Relaxed surfaces of LaCuPtSn2 (P4/nmm)

Miller indices refer to the conventional cell with roughly a = 4.5 Å, c = 10.5 Å. A slab's termination, or an adsorbate's site, needn't be the most stable one. Unless it was free, the lattice is the bulk crystal's, which may come from another functional.

A (101) slab (4 Cu, 4 La, 4 Pt and 8 Sn atoms), relaxed in r2SCAN with the first 10 atoms held:
20
Lattice="4.5218 0 0 0 11.7443 0 0 0 24.0739" pbc="T T F"
Pt 3.391 2.366 10.439
Sn 1.13 8.336 10.48
Sn 1.13 3.696 10.994
Cu 3.391 9.568 10.994
La 1.13 0.22 11.993
La 3.391 6.302 12.081
Sn 3.391 2.825 13.08
Cu 1.13 8.698 13.08
Pt 1.13 4.155 13.635
Sn 3.391 9.929 13.594
La 1.13 2.139 8.238
Sn 3.391 4.701 8.679
Cu 1.13 10.587 9.324
Sn 3.391 11.691 9.251
Pt 1.13 5.853 9.568
Pt 3.391 0.669 14.506
Cu 3.391 7.679 14.75
Sn 1.13 6.575 14.823
Sn 1.13 1.821 15.395
La 3.391 4.382 15.836

A (101) slab (4 Cu, 4 La, 4 Pt and 8 Sn atoms), relaxed in r2SCAN with the first 11 atoms held:
20
Lattice="4.5218 0 0 0 11.7443 0 0 0 24.0739" pbc="T T F"
La 1.13 2.139 6.988
Sn 3.391 4.701 7.429
Sn 3.391 11.691 8.001
Cu 1.13 10.587 8.074
Pt 1.13 5.853 8.318
Pt 3.391 2.366 9.189
Sn 1.13 8.336 9.23
Sn 1.13 3.696 9.744
Cu 3.391 9.568 9.744
La 1.13 0.22 10.743
La 3.391 6.302 10.831
Sn 3.391 2.737 11.782
Cu 1.13 8.482 12.015
Sn 3.391 9.878 12.309
Pt 1.13 4.01 12.448
Pt 3.391 0.593 13.244
Cu 3.391 7.601 13.477
Sn 1.13 6.426 13.661
Sn 1.13 1.69 14.161
La 3.391 4.217 14.604

A (101) slab with C added as an adsorbate (1 C, 8 Cu, 8 La, 8 Pt and 16 Sn atoms), relaxed in r2SCAN with the first 22 atoms held:
41
Lattice="9.0436 0 0 0 11.7443 0 0 0 24.0739" pbc="T T F"
La 1.13 2.139 6.988
La 5.652 2.139 6.988
Sn 3.391 4.701 7.429
Sn 7.913 4.701 7.429
Sn 3.391 11.691 8.001
Sn 7.913 11.691 8.001
Cu 1.13 10.587 8.074
Cu 5.652 10.587 8.074
Pt 1.13 5.853 8.318
Pt 5.652 5.853 8.318
Pt 3.391 2.366 9.189
Pt 7.913 2.366 9.189
Sn 1.13 8.336 9.23
Sn 5.652 8.336 9.23
Sn 1.13 3.696 9.744
Sn 5.652 3.696 9.744
Cu 3.391 9.568 9.744
Cu 7.913 9.568 9.744
La 1.13 0.22 10.743
La 5.652 0.22 10.743
La 3.391 6.302 10.831
La 7.913 6.302 10.831
Sn 3.412 2.777 11.802
Sn 7.893 2.777 11.802
Cu 1.13 8.558 11.926
Cu 5.652 8.519 11.977
Sn 3.39 9.878 12.314
Sn 7.915 9.878 12.314
Pt 1.13 4.019 12.441
Pt 5.652 4.097 12.404
Pt 3.482 0.6 13.222
Pt 7.823 0.6 13.222
Sn 1.13 6.514 13.544
Cu 3.402 7.632 13.507
Cu 7.902 7.632 13.507
Sn 5.652 6.47 13.639
Sn 1.13 1.469 14.099
Sn 5.652 1.809 14.142
C 1.13 3.573 14.628
La 3.342 4.303 14.753
La 7.963 4.303 14.753

A (101) slab with C added as an adsorbate (1 C, 8 Cu, 8 La, 8 Pt and 16 Sn atoms), relaxed in r2SCAN with the first 22 atoms held:
41
Lattice="9.0436 0 0 0 11.7443 0 0 0 24.0739" pbc="T T F"
La 1.13 2.139 6.988
La 5.652 2.139 6.988
Sn 3.391 4.701 7.429
Sn 7.913 4.701 7.429
Sn 3.391 11.691 8.001
Sn 7.913 11.691 8.001
Cu 1.13 10.587 8.074
Cu 5.652 10.587 8.074
Pt 1.13 5.853 8.318
Pt 5.652 5.853 8.318
Pt 3.391 2.366 9.189
Pt 7.913 2.366 9.189
Sn 1.13 8.336 9.23
Sn 5.652 8.336 9.23
Sn 1.13 3.696 9.744
Sn 5.652 3.696 9.744
Cu 3.391 9.568 9.744
Cu 7.913 9.568 9.744
La 1.13 0.22 10.743
La 5.652 0.22 10.743
La 3.391 6.302 10.831
La 7.913 6.302 10.831
Sn 3.391 2.7 11.776
Sn 7.913 2.798 11.782
Cu 1.064 8.471 11.961
Cu 5.718 8.471 11.961
Sn 3.391 9.762 12.313
Sn 7.913 10.031 12.259
Pt 1.17 3.985 12.449
Pt 5.613 3.985 12.449
Pt 3.391 0.491 13.162
Pt 7.913 0.69 13.268
Cu 7.913 7.928 13.494
Sn 1.04 6.382 13.63
Sn 5.742 6.382 13.63
Cu 3.391 7.549 13.627
Sn 1.199 1.615 14.141
Sn 5.583 1.615 14.141
C 7.913 6.227 14.257
La 3.391 4.143 14.61
La 7.913 3.974 14.791

A (101) slab with CH3 added as an adsorbate (1 C, 8 Cu, 3 H, 8 La, 8 Pt and 16 Sn atoms), relaxed in r2SCAN with the first 22 atoms held:
44
Lattice="9.0436 0 0 0 11.7443 0 0 0 24.0739" pbc="T T F"
La 1.13 2.139 6.988
La 5.652 2.139 6.988
Sn 3.391 4.701 7.429
Sn 7.913 4.701 7.429
Sn 3.391 11.691 8.001
Sn 7.913 11.691 8.001
Cu 1.13 10.587 8.074
Cu 5.652 10.587 8.074
Pt 1.13 5.853 8.318
Pt 5.652 5.853 8.318
Pt 3.391 2.366 9.189
Pt 7.913 2.366 9.189
Sn 1.13 8.336 9.23
Sn 5.652 8.336 9.23
Sn 1.13 3.696 9.744
Sn 5.652 3.696 9.744
Cu 3.391 9.568 9.744
Cu 7.913 9.568 9.744
La 1.13 0.22 10.743
La 5.652 0.22 10.743
La 3.391 6.302 10.831
La 7.913 6.302 10.831
Sn 3.408 2.753 11.806
Sn 7.9 2.754 11.806
Cu 1.127 8.537 11.879
Cu 5.65 8.404 12.139
Sn 3.385 9.843 12.324
Sn 7.915 9.846 12.324
Pt 1.133 3.994 12.444
Pt 5.654 4.036 12.413
Pt 3.475 0.573 13.22
Pt 7.819 0.576 13.223
Sn 1.129 6.499 13.471
Cu 3.458 7.573 13.518
Cu 7.84 7.572 13.515
Sn 5.648 6.297 13.793
Sn 1.127 1.537 14.038
Sn 5.645 1.818 14.174
La 3.1 4.212 14.784
La 8.188 4.212 14.789
C 1.027 4.488 16.645
H 0.434 5.389 16.882
H 0.523 3.632 17.13
H 1.919 4.632 17.279

A (101) slab with CH3 added as an adsorbate (1 C, 8 Cu, 3 H, 8 La, 8 Pt and 16 Sn atoms), relaxed in r2SCAN with the first 22 atoms held:
44
Lattice="9.0436 0 0 0 11.7443 0 0 0 24.0739" pbc="T T F"
La 1.13 2.139 6.988
La 5.652 2.139 6.988
Sn 3.391 4.701 7.429
Sn 7.913 4.701 7.429
Sn 3.391 11.691 8.001
Sn 7.913 11.691 8.001
Cu 1.13 10.587 8.074
Cu 5.652 10.587 8.074
Pt 1.13 5.853 8.318
Pt 5.652 5.853 8.318
Pt 3.391 2.366 9.189
Pt 7.913 2.366 9.189
Sn 1.13 8.336 9.23
Sn 5.652 8.336 9.23
Sn 1.13 3.696 9.744
Sn 5.652 3.696 9.744
Cu 3.391 9.568 9.744
Cu 7.913 9.568 9.744
La 1.13 0.22 10.743
La 5.652 0.22 10.743
La 3.391 6.302 10.831
La 7.913 6.302 10.831
Sn 7.913 2.704 11.782
Sn 3.392 2.783 11.81
Cu 5.636 8.45 12.004
Cu 1.144 8.451 12
Sn 7.912 9.816 12.309
Sn 3.389 9.871 12.309
Pt 1.094 3.994 12.437
Pt 5.689 3.997 12.436
Pt 7.907 0.536 13.204
Pt 3.391 0.597 13.21
Cu 3.392 7.601 13.472
Cu 7.913 7.565 13.514
Sn 1.14 6.391 13.626
Sn 5.642 6.391 13.633
Sn 1.114 1.657 14.111
Sn 5.663 1.664 14.117
La 7.914 4.194 14.636
La 3.384 4.187 14.888
C 3.315 4.114 17.349
H 3.236 3.068 17.677
H 4.201 4.541 17.836
H 2.445 4.649 17.754
